Relaxed point defects in Ag2GeS2Se (Cc)

Each is one defect in a periodic cell, named by the atoms that it adds and removes. Nearby atoms may have rearranged, and its site needn't be the most stable one. Unless it was free, the lattice is the bulk crystal's, which may come from another functional.

One S vacancy (Ag16Ge8S15Se8, charge -2), loosely relaxed in r2SCAN+rVV10:
47
Lattice="0.027 -7.1335 -6.4908 0.027 7.1335 -6.4908 11.8559 0 0.0125" pbc="T T T"
S 5.887 1.028 -10.869
S 10.149 1.4 -10.95
Se 1.888 1.503 -10.691
S 4.138 -2.194 -10.563
Se 7.947 -2.154 -10.61
Ag 8.005 2.347 -10.121
Ge 5.96 -1.12 -10.02
Ag 1.946 -0.962 -9.897
Ag 10.24 -0.792 -9.877
Ge 11.745 2.486 -9.71
Ag 4.047 2.594 -9.743
S 5.937 -1.065 -7.657
S 11.845 -4.432 -7.57
S 10.001 -1.284 -7.44
Se 7.901 2.174 -7.404
S 10.246 5.106 -7.439
S 4.066 -4.957 -7.29
S 4.03 2.068 -7.255
Se 1.914 5.555 -7.346
Se 7.98 -5.06 -7.246
Se 1.892 -0.971 -7.244
Ag 1.686 -6.193 -6.756
Ge 5.933 1.096 -6.8
Ge 5.92 -5.993 -6.742
Ge 11.856 -2.262 -6.726
Ag 1.148 1.583 -6.746
Ge 0.221 3.974 -6.666
Ag 7.843 4.778 -6.749
Ag 10.519 -6.837 -6.629
Ag 4 -2.524 -6.626
Ag 7.847 -2.486 -6.63
Ag 4.197 4.502 -6.612
Ag 10.128 0.901 -6.312
S 11.724 -2.494 -4.504
S 5.969 1.009 -4.427
S 0.09 4.658 -4.284
S 4.108 -2.162 -4.083
Se 1.94 1.399 -4.081
Se 7.998 -2.118 -4.001
S 10.089 1.555 -3.962
Ge 5.956 -1.135 -3.545
Ag 1.697 -1.156 -3.425
Ge 0.09 2.62 -3.37
Ag 7.715 2.49 -3.317
Ag 4.213 2.556 -3.296
Ag 10.429 -0.712 -3.036
S 5.882 -0.99 -1.168

One S vacancy (Ag16Ge8S15Se8, charge -1, atomic moments summing to 0.7 μB), relaxed in r2SCAN+rVV10:
47
Lattice="0.027 -7.1335 -6.4908 0.027 7.1335 -6.4908 11.8559 0 0.0125" pbc="T T T"
S 5.942 1.009 -10.894
Se 2.067 1.372 -10.722
S 10.212 1.377 -10.745
S 4.142 -2.219 -10.574
Se 7.946 -2.182 -10.591
Ag 7.978 2.364 -10.053
Ge 5.96 -1.143 -10.024
Ag 1.965 -1.068 -9.813
Ag 10.166 -0.84 -9.749
Ge 0.13 2.324 -9.748
Ag 4.236 2.61 -9.736
S 0.079 -4.494 -7.651
S 5.919 -1.064 -7.662
S 4.127 -4.892 -7.354
Se 7.92 2.152 -7.376
S 9.991 -1.474 -7.34
S 4.06 2.057 -7.292
S 10.161 5.434 -7.292
Se 1.939 5.629 -7.326
Se 7.99 -5.042 -7.248
Se 1.83 -0.942 -7.198
Ag 0.816 1.727 -7.032
Ag 1.866 -6.094 -6.816
Ge 5.938 -6.006 -6.758
Ge 5.938 1.084 -6.798
Ag 10.425 -6.431 -6.725
Ge 0.042 -2.363 -6.68
Ge 0.11 4.232 -6.665
Ag 7.766 4.706 -6.73
Ag 7.722 -2.504 -6.574
Ag 4.203 4.446 -6.589
Ag 4.067 -2.475 -6.545
Ag 9.944 0.705 -6.276
S 0.035 -2.623 -4.41
S 5.962 0.984 -4.431
Se 1.885 1.467 -4.399
S 0.032 4.69 -4.28
S 4.076 -2.151 -4.045
Se 7.979 -2.141 -3.978
S 10.067 1.497 -3.964
Ge 5.943 -1.142 -3.52
Ge 0.065 2.597 -3.476
Ag 1.705 -0.952 -3.391
Ag 4.183 2.496 -3.37
Ag 7.713 2.457 -3.343
Ag 10.445 -0.845 -3.141
S 5.855 -0.997 -1.156

One Ag vacancy (Ag15Ge8S16Se8, charge -1), relaxed in r2SCAN+rVV10:
47
Lattice="0.027 -7.1335 -6.4908 0.027 7.1335 -6.4908 11.8559 0 0.0125" pbc="T T T"
S 5.965 1.008 -10.887
Se 7.946 -2.18 -10.582
S 10.048 1.38 -10.552
S 4.12 -2.153 -10.547
Se 1.985 1.419 -10.543
Ge 5.975 -1.127 -9.999
Ag 1.805 -1.131 -9.9
Ge 11.851 2.467 -9.937
Ag 7.779 2.424 -9.775
Ag 4.305 2.615 -9.764
Ag 10.227 -0.943 -9.646
S 11.816 -4.539 -7.692
S 5.902 -1.019 -7.65
S 11.639 2.516 -7.616
S 4.098 -5.005 -7.295
Se 7.927 -4.942 -7.334
Se 1.972 -1.386 -7.282
S 4.111 2.146 -7.3
Se 1.976 5.723 -7.326
S 10.036 5.749 -7.345
S 10.064 -1.192 -7.186
Se 8.043 2.022 -7.205
Ge 5.962 -6.016 -6.755
Ge 11.798 -2.408 -6.769
Ge 5.975 1.123 -6.765
Ge 11.844 4.641 -6.786
Ag 1.759 -6.001 -6.669
Ag 7.855 -2.385 -6.714
Ag 1.724 1.188 -6.727
Ag 7.782 4.583 -6.743
Ag 10.228 -6.178 -6.518
Ag 4.251 -2.642 -6.527
Ag 4.285 4.51 -6.523
S 11.771 -2.575 -4.399
S 5.895 1.004 -4.391
S 11.808 4.59 -4.426
S 10.075 1.402 -4.333
S 4.082 -2.163 -4.054
Se 7.9 -2.195 -4.067
Se 1.974 1.414 -4.097
Ge 11.81 2.438 -3.57
Ag 1.756 -1.129 -3.458
Ge 5.929 -1.122 -3.516
Ag 7.875 2.361 -3.493
Ag 10.17 -0.825 -3.306
Ag 4.247 2.625 -3.267
S 5.909 -1.014 -1.156

One Ge vacancy (Ag16Ge7S16Se8, charge -4), loosely relaxed in r2SCAN+rVV10:
47
Lattice="0.027 -7.1335 -6.4908 0.027 7.1335 -6.4908 11.8559 0 0.0125" pbc="T T T"
S 5.985 0.946 -10.855
S 4.143 -2.263 -10.564
Se 7.912 -2.284 -10.601
Se 1.685 1.631 -10.462
S 10.404 1.521 -10.361
Ag 2.059 -0.838 -10.182
Ag 8.138 2.245 -10.227
Ge 5.963 -1.193 -9.987
Ag 4.032 2.4 -10.026
Ag 10.056 -0.818 -9.925
S 5.903 -1.021 -7.656
S 11.764 -4.474 -7.636
S 11.79 2.678 -7.649
Se 1.946 -1.31 -7.484
S 4.055 2.114 -7.459
Se 7.939 2.122 -7.527
S 9.997 -1.293 -7.404
Se 1.902 5.805 -7.363
S 10.112 5.823 -7.372
S 4.092 -5 -7.25
Se 7.942 -5.02 -7.192
Ge 5.938 1.205 -6.83
Ag 7.937 4.634 -6.785
Ge 5.926 -6.065 -6.705
Ge 11.829 -2.301 -6.69
Ag 1.641 1.187 -6.668
Ge 11.847 4.606 -6.667
Ag 7.834 -2.402 -6.61
Ag 4.044 4.442 -6.595
Ag 4.086 -2.558 -6.486
Ag 10.339 1.033 -6.479
Ag 1.69 -6.006 -6.445
Ag 10.401 -6.329 -6.148
S 11.794 -2.663 -4.543
S 5.926 0.955 -4.458
S 11.87 4.675 -4.302
S 4.047 -2.249 -3.961
Se 7.884 -2.211 -3.968
Se 1.96 1.416 -4.03
S 10.014 1.439 -4.005
Ag 1.634 -1.191 -3.529
Ge 5.881 -1.16 -3.438
Ag 10.378 -0.995 -3.417
Ge 11.844 2.543 -3.432
Ag 7.672 2.353 -3.287
Ag 4.334 2.517 -3.228
S 5.872 -1.081 -1.015

One Ge vacancy (Ag16Ge7S16Se8, charge -3, atomic moments summing to 0.7 μB), loosely relaxed in r2SCAN+rVV10:
47
Lattice="0.027 -7.1335 -6.4908 0.027 7.1335 -6.4908 11.8559 0 0.0125" pbc="T T T"
S 5.954 1.027 -10.833
S 4.13 -2.201 -10.586
Se 7.898 -2.235 -10.599
Se 1.662 1.479 -10.559
S 10.477 1.503 -10.428
Ag 1.914 -0.99 -10.093
Ag 8.151 2.251 -10.082
Ge 5.949 -1.13 -10.007
Ag 10.072 -0.81 -9.94
Ag 3.967 2.45 -9.882
S 11.716 -4.458 -7.66
S 5.911 -1.047 -7.651
S 11.836 2.651 -7.703
Se 1.971 -1.308 -7.437
S 10.021 -1.282 -7.407
Se 7.94 2.126 -7.382
S 10.103 5.772 -7.396
S 4.066 2.11 -7.349
Se 1.92 5.803 -7.33
S 4.083 -4.984 -7.236
Se 7.969 -5.007 -7.2
Ge 5.94 1.131 -6.799
Ag 7.872 4.676 -6.784
Ge 5.939 -6.014 -6.713
Ge 11.841 -2.301 -6.69
Ge 11.855 4.576 -6.705
Ag 1.628 -5.959 -6.597
Ag 7.859 -2.409 -6.635
Ag 1.629 1.178 -6.614
Ag 4.13 4.486 -6.613
Ag 4.12 -2.574 -6.484
Ag 10.393 1.034 -6.491
Ag 10.361 -6.363 -6.218
S 11.842 -2.702 -4.549
S 5.896 0.97 -4.412
S 11.802 4.628 -4.347
S 4.052 -2.208 -3.985
Se 7.924 -2.219 -3.997
Se 1.96 1.412 -4.006
S 10.018 1.395 -4.023
Ag 1.62 -1.186 -3.487
Ge 5.919 -1.179 -3.497
Ag 10.431 -1.01 -3.408
Ge 11.829 2.517 -3.448
Ag 7.716 2.379 -3.321
Ag 4.28 2.601 -3.21
S 5.875 -1.016 -1.112

One interstitial S atom (Ag16Ge8S17Se8, charge -2), loosely relaxed in r2SCAN+rVV10:
49
Lattice="0.027 -7.1335 -6.4908 0.027 7.1335 -6.4908 11.8559 0 0.0125" pbc="T T T"
S 10.154 1.389 -10.978
S 5.947 0.973 -10.883
Se 2.138 1.408 -10.919
S 4.163 -2.218 -10.564
S 0.329 -2.148 -10.592
Se 7.981 -2.188 -10.542
Ge 0.135 2.356 -10.243
Ge 5.979 -1.169 -9.986
Ag 8.024 2.208 -9.965
Ag 10.206 -0.799 -9.787
Ag 4.247 2.629 -9.82
Ag 2.194 -0.825 -9.621
S 11.649 2.546 -8.096
S 0.248 -4.292 -7.735
S 5.77 -1.059 -7.635
S 4.014 -5.07 -7.413
Se 7.929 1.973 -7.352
Se 7.785 -4.799 -7.291
S 10.113 -1.239 -7.305
S 4.081 2.244 -7.334
Se 1.858 5.471 -7.316
S 9.981 5.811 -7.224
Se 2.13 -1.136 -7.076
Ag 1.621 -6.273 -7.007
Ag 10.3 -5.939 -6.965
Ag 1.617 1.462 -6.924
Ge 5.889 -5.978 -6.757
Ge 0.133 -2.282 -6.778
Ge 5.866 1.099 -6.828
Ag 7.818 -2.232 -6.715
Ag 7.819 4.535 -6.737
Ag 4.267 4.642 -6.58
Ag 4.134 -2.822 -6.394
Ge 11.649 4.601 -6.44
Ag 9.913 0.404 -5.531
S 10.445 2.892 -5.537
S 0.139 -2.586 -4.503
S 5.908 1.006 -4.443
Se 1.787 1.497 -4.276
Se 7.827 -2.301 -4.067
S 4.032 -2.082 -3.977
Ge 11.697 2.71 -3.668
Ge 5.926 -1.109 -3.504
Ag 7.865 2.358 -3.512
Ag 4.06 2.507 -3.414
Ag 1.694 -0.895 -3.295
Ag 10.251 -1.442 -3.238
S 10.057 1.132 -3.141
S 5.98 -0.981 -1.153

One interstitial S atom (Ag16Ge8S17Se8, charge -1, atomic moments summing to 0.8 μB), loosely relaxed in r2SCAN+rVV10:
49
Lattice="0.027 -7.1335 -6.4908 0.027 7.1335 -6.4908 11.8559 0 0.0125" pbc="T T T"
S 10.202 1.362 -11.037
S 5.91 0.979 -10.893
Se 2.148 1.452 -10.88
S 0.362 -2.164 -10.633
S 4.146 -2.215 -10.57
Se 7.974 -2.166 -10.545
Ge 0.133 2.382 -10.229
Ag 8.036 2.211 -10.093
Ge 5.959 -1.161 -9.995
Ag 10.237 -0.819 -9.789
Ag 4.284 2.684 -9.808
Ag 2.185 -0.806 -9.622
S 11.565 2.495 -8.049
S 0.233 -4.31 -7.692
S 5.743 -1.054 -7.651
Se 7.936 1.967 -7.462
S 4.033 -5.054 -7.443
S 10.092 -1.226 -7.298
S 4.081 2.234 -7.335
Se 1.834 5.467 -7.335
Se 7.811 -4.829 -7.205
S 9.924 5.739 -7.194
Se 2.109 -1.164 -7.08
Ag 1.714 -6.271 -6.976
Ag 10.368 -6.045 -7.043
Ag 1.62 1.447 -6.934
Ge 5.878 -5.999 -6.753
Ge 0.101 -2.272 -6.751
Ge 5.886 1.102 -6.849
Ag 7.776 -2.233 -6.748
Ag 7.718 4.468 -6.703
Ag 4.251 4.636 -6.582
Ge 11.644 4.508 -6.51
Ag 4.153 -2.829 -6.388
Ag 9.96 0.473 -5.533
S 10.328 2.924 -5.406
S 0.123 -2.565 -4.471
S 5.977 1.022 -4.459
Se 1.791 1.514 -4.28
Se 7.851 -2.279 -4.096
S 4.055 -2.051 -4
Ge 11.733 2.738 -3.628
Ge 5.952 -1.089 -3.514
Ag 4.115 2.495 -3.457
Ag 7.799 2.423 -3.375
Ag 1.745 -0.871 -3.309
Ag 10.229 -1.392 -3.229
S 10.074 1.125 -3.068
S 5.969 -0.987 -1.161

One interstitial Se atom (Ag16Ge8S16Se9, charge -2), loosely relaxed in r2SCAN+rVV10:
49
Lattice="0.027 -7.1335 -6.4908 0.027 7.1335 -6.4908 11.8559 0 0.0125" pbc="T T T"
S 5.89 1.045 -10.884
Se 2.162 1.317 -10.905
S 10.15 1.292 -10.906
S 0.207 -2.254 -10.478
S 4.105 -2.179 -10.528
Se 7.882 -2.179 -10.508
Ag 8.042 2.517 -10.433
Ge 0.159 2.276 -10.278
Ge 5.91 -1.103 -9.966
Ag 4.141 2.662 -9.772
Ag 10.077 -0.909 -9.668
Ag 2.083 -0.9 -9.608
S 11.746 2.547 -8.121
Se 7.707 2.18 -7.711
S 0.351 -4.385 -7.612
S 5.671 -0.973 -7.628
S 3.949 -4.984 -7.427
Se 7.708 -4.747 -7.253
Ag 10.116 0.826 -7.266
S 3.994 2.282 -7.29
S 9.952 -1.591 -7.182
Se 1.786 5.333 -7.167
S 9.924 5.745 -7.16
Se 2.056 -1.127 -7.065
Ag 1.744 -6.409 -7.023
Ag 10.196 -5.976 -6.877
Ge 5.822 1.181 -6.839
Ag 1.602 1.441 -6.819
Ge 5.795 -5.912 -6.74
Ge 0.11 -2.352 -6.735
Ag 7.704 4.597 -6.665
Ag 7.445 -2.282 -6.47
Ag 4.285 4.659 -6.531
Ag 4.072 -2.766 -6.347
Ge 11.528 4.545 -6.272
Se 10.222 2.696 -5.422
S 0.251 -2.655 -4.462
S 5.915 1.093 -4.447
Se 1.768 1.432 -4.201
Se 7.963 -1.998 -3.951
S 4.045 -2.042 -3.944
Ge 5.917 -1.018 -3.473
Ag 7.934 2.328 -3.506
Ge 11.66 2.558 -3.5
Ag 4.02 2.524 -3.449
Ag 10.573 -1.366 -3.149
Ag 1.744 -0.898 -3.094
S 10.035 1.068 -2.933
S 5.884 -0.9 -1.124

One interstitial Ag atom (Ag17Ge8S16Se8, charge +1), loosely relaxed in r2SCAN+rVV10:
49
Lattice="0.027 -7.1335 -6.4908 0.027 7.1335 -6.4908 11.8559 0 0.0125" pbc="T T T"
Ag 0.23 -0.041 -11.784
S 5.94 0.977 -10.951
S 4.127 -2.161 -10.597
Se 7.949 -2.174 -10.584
S 10.056 1.433 -10.589
Se 2.074 1.48 -10.486
Ge 5.967 -1.133 -10.029
Ge 11.888 2.514 -9.975
Ag 7.703 2.42 -9.897
Ag 1.891 -1.176 -9.833
Ag 10.219 -0.95 -9.78
Ag 4.559 2.659 -9.709
S 5.855 -0.995 -7.69
S 11.837 -4.608 -7.609
S 11.767 2.494 -7.644
S 4.211 -4.869 -7.402
Se 7.859 -4.851 -7.391
S 10.021 -1.443 -7.332
S 4.082 2.157 -7.317
Se 7.923 2.161 -7.305
S 9.985 5.662 -7.254
Se 2.003 -1.415 -7.248
Se 1.935 5.751 -7.234
Ge 5.964 -6.015 -6.793
Ag 2.058 -5.817 -6.759
Ge 5.927 1.11 -6.785
Ag 9.945 -6.167 -6.698
Ge 11.859 -2.461 -6.746
Ag 7.698 -2.342 -6.665
Ag 1.798 1.132 -6.682
Ge 11.827 4.581 -6.735
Ag 7.639 4.683 -6.694
Ag 4.29 4.505 -6.557
Ag 10.149 0.864 -6.464
Ag 4.308 -2.594 -6.442
S 11.818 -2.518 -4.378
S 5.892 0.978 -4.449
S 11.84 4.473 -4.384
Se 7.907 -2.193 -4.07
Se 1.998 1.357 -4.07
S 4.072 -2.181 -4.011
S 10.012 1.353 -4.021
Ge 5.926 -1.124 -3.535
Ag 7.724 2.426 -3.524
Ge 11.865 2.358 -3.459
Ag 1.815 -1.135 -3.36
Ag 4.281 2.626 -3.383
Ag 10.146 -0.971 -3.205
S 5.841 -0.986 -1.198

One interstitial Ge atom (Ag16Ge9S16Se8, charge +2), loosely relaxed in r2SCAN+rVV10:
49
Lattice="0.027 -7.1335 -6.4908 0.027 7.1335 -6.4908 11.8559 0 0.0125" pbc="T T T"
S 5.889 1.102 -10.891
Se 7.969 -2.109 -10.595
Se 1.994 1.421 -10.571
S 4.157 -2.089 -10.457
S 9.998 1.38 -10.532
Ge 11.838 2.437 -10.05
Ge 6.051 -0.984 -9.98
Ag 1.75 -1.093 -9.944
Ag 7.76 2.478 -9.909
Ag 10.309 -0.96 -9.787
Ag 4.208 2.707 -9.79
S 5.887 -0.93 -7.652
S 11.716 2.601 -7.694
S 11.844 -4.571 -7.63
S 10.014 -1.398 -7.351
S 9.985 5.869 -7.352
S 4.081 -4.911 -7.294
Se 7.906 -4.855 -7.318
Se 1.978 -1.356 -7.337
S 4.087 2.238 -7.307
Se 7.902 2.248 -7.29
Se 2 5.663 -7.264
Ge 5.945 -5.924 -6.764
Ge 11.849 -2.423 -6.777
Ge 11.738 4.73 -6.833
Ag 1.854 -6.022 -6.699
Ag 7.723 -2.341 -6.676
Ge 5.955 1.151 -6.706
Ag 7.776 4.804 -6.726
Ag 4.266 -2.562 -6.554
Ag 1.586 1.102 -6.634
Ag 10.143 -6.077 -6.493
Ag 10.16 0.927 -6.519
Ag 5.067 4.324 -6.221
Ge 2.562 3.518 -5.544
S 11.841 4.504 -4.454
S 11.76 -2.572 -4.437
S 5.86 1.07 -4.391
S 4.106 -2.106 -4.108
Se 7.894 -2.136 -4.078
S 9.942 1.409 -4.073
Se 1.883 1.214 -3.971
Ge 5.934 -1.068 -3.517
Ag 1.806 -1.4 -3.365
Ge 11.758 2.409 -3.446
Ag 7.698 2.504 -3.429
Ag 10.164 -0.925 -3.324
Ag 4.103 2.609 -3.266
S 5.835 -0.901 -1.184

One interstitial Ge atom (Ag16Ge9S16Se8, charge +1, atomic moments summing to 0.7 μB), loosely relaxed in r2SCAN+rVV10:
49
Lattice="0.027 -7.1335 -6.4908 0.027 7.1335 -6.4908 11.8559 0 0.0125" pbc="T T T"
S 5.879 1.111 -10.962
Se 7.993 -2.103 -10.65
S 4.049 -2.224 -10.618
Se 1.998 1.408 -10.548
S 9.989 1.379 -10.535
Ge 11.835 2.429 -10.055
Ge 5.988 -1.058 -9.993
Ag 1.726 -1.113 -9.938
Ag 7.717 2.418 -9.895
Ag 10.27 -0.959 -9.774
Ag 4.254 2.665 -9.755
S 11.839 -4.571 -7.653
S 11.707 2.623 -7.711
S 5.934 -0.928 -7.536
S 10 5.895 -7.371
S 4.069 -4.837 -7.305
Se 7.927 -4.808 -7.342
Se 2.011 -1.394 -7.346
S 10.022 -1.391 -7.333
S 4.089 2.184 -7.267
Se 7.898 2.244 -7.278
Se 1.987 5.715 -7.258
Ge 11.865 -2.425 -6.801
Ge 11.741 4.745 -6.833
Ag 7.797 4.807 -6.766
Ag 1.864 -5.977 -6.682
Ge 5.942 -5.823 -6.75
Ag 1.529 1.043 -6.66
Ag 7.738 -2.342 -6.581
Ge 5.968 1.118 -6.638
Ag 10.142 -6.062 -6.496
Ag 4.337 -2.529 -6.464
Ag 10.167 0.948 -6.536
Ag 5.072 4.351 -6.391
Ge 2.542 3.547 -5.603
S 11.778 -2.589 -4.457
S 11.801 4.501 -4.463
S 5.887 1.099 -4.323
S 9.936 1.387 -4.08
Se 7.893 -2.156 -3.99
S 4.113 -2.114 -4.021
Se 1.856 1.187 -3.989
Ge 5.94 -1.041 -3.475
Ge 11.758 2.395 -3.479
Ag 1.793 -1.394 -3.354
Ag 7.732 2.555 -3.444
Ag 10.196 -0.945 -3.347
Ag 4.087 2.554 -3.267
S 5.88 -0.817 -1.17

S in place of one Ag atom (Ag15Ge8S17Se8, charge +1), loosely relaxed in r2SCAN+rVV10:
48
Lattice="0.027 -7.1335 -6.4908 0.027 7.1335 -6.4908 11.8559 0 0.0125" pbc="T T T"
S 5.974 1.001 -10.845
S 10.115 1.408 -10.666
Se 7.948 -2.163 -10.555
Se 2.025 1.41 -10.618
S 4.086 -2.147 -10.484
Ag 1.732 -1.115 -9.974
Ge 5.955 -1.126 -9.997
Ge 0.062 2.493 -10.042
Ag 7.923 2.298 -9.825
Ag 4.283 2.604 -9.815
Ag 10.253 -0.837 -9.721
S 0.103 -4.576 -7.814
S 11.722 2.582 -7.732
S 5.966 -1.018 -7.625
S 9.96 -1.591 -7.419
Se 1.989 -1.363 -7.372
Se 2.082 5.718 -7.391
S 10.135 5.815 -7.449
S 4.136 -5.003 -7.312
Se 7.949 -5.007 -7.251
S 4.23 2.19 -7.339
Se 8.072 2.182 -7.11
Ge 11.859 -2.443 -6.861
Ag 1.829 1.229 -6.919
Ge 0.08 4.688 -6.902
Ge 5.962 -6.051 -6.721
Ag 1.841 -6.036 -6.721
Ge 5.966 1.056 -6.678
Ag 7.925 4.892 -6.686
Ag 10.353 -6.123 -6.613
Ag 4.248 -2.635 -6.553
Ag 7.694 -2.497 -6.539
Ag 4.27 4.483 -6.415
S 9.493 0.853 -5.804
S 11.858 -2.553 -4.502
S 11.748 4.617 -4.535
S 5.865 0.937 -4.373
Se 1.931 1.385 -4.277
S 4.088 -2.186 -4.08
Se 7.91 -2.285 -3.944
S 9.802 1.515 -3.878
Ge 0.044 2.537 -3.648
Ge 5.923 -1.192 -3.46
Ag 1.808 -1.113 -3.496
Ag 10.236 -0.948 -3.432
Ag 4.183 2.598 -3.288
Ag 7.315 2.604 -3.225
S 5.874 -1.051 -1.113

Se in place of one Ag atom (Ag15Ge8S16Se9, charge +1), loosely relaxed in r2SCAN+rVV10:
48
Lattice="0.027 -7.1335 -6.4908 0.027 7.1335 -6.4908 11.8559 0 0.0125" pbc="T T T"
S 5.923 0.996 -10.872
S 10.126 1.417 -10.668
Se 7.943 -2.155 -10.596
Se 2.035 1.432 -10.58
S 4.086 -2.16 -10.498
Ag 1.748 -1.113 -9.986
Ge 5.949 -1.129 -10.017
Ge 0.064 2.503 -10.026
Ag 7.883 2.263 -9.889
Ag 4.297 2.639 -9.783
Ag 10.21 -0.822 -9.699
S 0.118 -4.531 -7.762
S 5.932 -1.022 -7.65
S 11.71 2.601 -7.718
S 10.123 5.823 -7.458
S 9.903 -1.617 -7.4
Se 1.972 -1.314 -7.365
Se 2.072 5.743 -7.365
S 4.123 -5.002 -7.337
Se 7.938 -5.014 -7.256
S 4.223 2.186 -7.323
Se 8.082 2.115 -7.221
Ag 1.803 1.266 -6.874
Ge 0.069 4.706 -6.888
Ge 11.865 -2.412 -6.833
Ge 5.946 -6.052 -6.738
Ag 1.843 -6.012 -6.682
Ge 5.982 1.059 -6.709
Ag 7.923 4.804 -6.74
Ag 10.356 -6.124 -6.619
Ag 4.232 -2.641 -6.56
Ag 7.556 -2.543 -6.506
Ag 4.275 4.495 -6.44
Se 9.603 0.637 -5.852
S 0.029 -2.529 -4.498
S 11.737 4.633 -4.513
S 5.907 0.945 -4.394
Se 1.945 1.41 -4.241
S 4.098 -2.168 -4.093
Se 7.908 -2.309 -3.933
S 9.868 1.545 -3.763
Ge 0.054 2.553 -3.608
Ge 5.935 -1.177 -3.471
Ag 1.838 -1.09 -3.466
Ag 10.233 -0.933 -3.459
Ag 4.228 2.587 -3.312
Ag 7.376 2.602 -3.248
S 5.88 -1.051 -1.128

Ag in place of one S atom (Ag17Ge8S15Se8, charge +1), loosely relaxed in r2SCAN+rVV10:
48
Lattice="0.027 -7.1335 -6.4908 0.027 7.1335 -6.4908 11.8559 0 0.0125" pbc="T T T"
Se 7.754 -2.147 -10.931
S 5.867 1.045 -10.881
S 4.089 -2.156 -10.583
Se 1.902 1.398 -10.567
Ge 11.611 2.206 -10.088
Ge 5.895 -1.087 -10.01
Ag 1.914 -1.076 -9.813
Ag 4.089 2.688 -9.84
Ag 9.889 -1.8 -9.705
Ag 7.233 2.762 -9.661
Ag 9.486 1.008 -9.383
S 5.941 -1.03 -7.661
S 11.876 -4.528 -7.6
S 0.183 2.625 -7.647
S 4.188 2.182 -7.361
S 4.154 -4.894 -7.331
S 10.076 -1.266 -7.293
Se 8.086 2.027 -7.28
Se 2.003 5.811 -7.342
Se 7.965 -4.852 -7.238
Se 2.019 -1.363 -7.214
Ag 7.716 4.613 -7.178
S 10.062 5.652 -7.109
Ag 10.169 -6.203 -6.908
Ge 5.98 1.085 -6.773
Ag 1.893 -5.94 -6.67
Ge 5.967 -5.942 -6.734
Ge 11.878 -2.406 -6.691
Ge 0.117 4.655 -6.68
Ag 7.823 -2.31 -6.589
Ag 1.952 1.179 -6.59
Ag 4.23 4.532 -6.567
Ag 4.287 -2.594 -6.458
Ag 10.666 1.006 -6.413
S 11.641 -2.675 -4.419
S 5.975 1.096 -4.429
S 0.131 4.549 -4.318
S 4.076 -2.066 -4.05
Se 7.949 -2.039 -3.988
Se 2.033 1.288 -3.959
S 10.083 1.4 -4
Ag 1.64 -1.301 -3.467
Ge 5.911 -1.009 -3.523
Ge 0.093 2.425 -3.47
Ag 7.845 2.568 -3.382
Ag 4.261 2.636 -3.311
Ag 10.354 -0.888 -3.045
S 5.832 -0.911 -1.184

Ag in place of one S atom (Ag17Ge8S15Se8, charge -1), loosely relaxed in r2SCAN+rVV10:
48
Lattice="0.027 -7.1335 -6.4908 0.027 7.1335 -6.4908 11.8559 0 0.0125" pbc="T T T"
S 10.151 1.23 -11.198
S 5.874 1.065 -10.874
S 0.109 -2.401 -10.671
Se 1.983 1.465 -10.7
S 4.142 -2.193 -10.567
Se 7.941 -2.115 -10.627
Ag 8.113 2.244 -10.161
Ge 5.95 -1.092 -10.04
Ge 11.734 2.295 -10.01
Ag 2.026 -0.971 -9.805
Ag 10.086 -0.677 -9.719
Ag 4.107 2.662 -9.679
Ag 10.585 2.57 -7.834
S 5.925 -1.057 -7.667
S 0.122 -4.39 -7.604
S 9.95 -1.372 -7.4
Se 7.852 2.232 -7.411
Se 7.933 -4.985 -7.305
S 4.084 -4.855 -7.346
S 10.247 5.234 -7.32
Se 1.996 5.644 -7.331
Se 1.858 -0.866 -7.175
S 4.004 2.063 -7.237
Ag 1.834 -6.109 -6.793
Ge 5.895 -5.935 -6.751
Ge 5.9 1.072 -6.802
Ge 11.88 -2.241 -6.729
Ag 7.748 4.835 -6.744
Ag 3.965 -2.451 -6.623
Ag 1.117 1.705 -6.635
Ag 4.255 4.478 -6.602
Ag 7.762 -2.467 -6.543
Ge 0.308 4.208 -6.484
Ag 9.92 0.601 -5.998
S 11.721 -2.59 -4.513
S 6.005 0.979 -4.449
S 4.09 -2.144 -4.09
Se 1.964 1.363 -4.055
Se 7.99 -2.177 -3.932
S 10.083 1.576 -3.824
Ge 5.947 -1.146 -3.528
Ag 1.646 -1.22 -3.419
Ag 4.266 2.539 -3.378
Ag 7.673 2.537 -3.376
Ge 0.146 2.629 -3.388
Ag 10.39 -0.846 -3.117
S 5.838 -0.927 -1.18
Ag 10.401 0.624 -0.619

Ag in place of one S atom (Ag17Ge8S15Se8, charge -3), loosely relaxed in r2SCAN+rVV10:
48
Lattice="0.027 -7.1335 -6.4908 0.027 7.1335 -6.4908 11.8559 0 0.0125" pbc="T T T"
S 10.192 1.29 -11.1
S 5.956 0.986 -10.844
Se 2.05 1.325 -10.777
S 11.847 -2.379 -10.684
S 4.15 -2.257 -10.609
Se 7.939 -2.185 -10.615
Ge 5.95 -1.182 -9.967
Ge 11.891 2.278 -9.986
Ag 8.069 2.131 -9.922
Ag 1.988 -1.096 -9.827
Ag 4.21 2.567 -9.793
Ag 10.014 -0.653 -9.668
Ag 10.772 2.594 -7.812
S 0.182 -4.406 -7.666
S 5.892 -0.92 -7.725
S 3.646 2.161 -7.401
S 10.308 5.509 -7.38
Se 7.934 -4.957 -7.262
S 4.18 -4.886 -7.275
S 9.969 -1.481 -7.348
Se 8.363 2.067 -7.307
Se 2.037 5.726 -7.345
Se 1.926 -0.948 -7.207
Ag 10.402 -6.323 -7.056
Ag 1.893 -6.031 -6.852
Ge 5.785 1.494 -6.88
Ge 0.082 -2.295 -6.778
Ag 7.948 4.601 -6.761
Ge 5.966 -6.027 -6.697
Ag 1.237 1.762 -6.657
Ag 4.175 -2.42 -6.566
Ag 7.568 -2.404 -6.559
Ge 0.267 4.335 -6.58
Ag 4.262 4.437 -6.623
Ag 10.127 0.484 -5.929
S 0.062 -2.651 -4.55
S 5.922 0.898 -4.392
Se 1.956 1.439 -4.104
Se 7.905 -2.292 -3.951
S 4.122 -2.178 -4.036
S 10.036 1.516 -3.734
Ge 0.07 2.635 -3.459
Ag 1.72 -1.126 -3.443
Ge 5.952 -1.12 -3.417
Ag 10.334 -1.026 -3.393
Ag 7.554 2.481 -3.369
Ag 4.365 2.532 -3.269
S 5.965 -1.054 -1.042
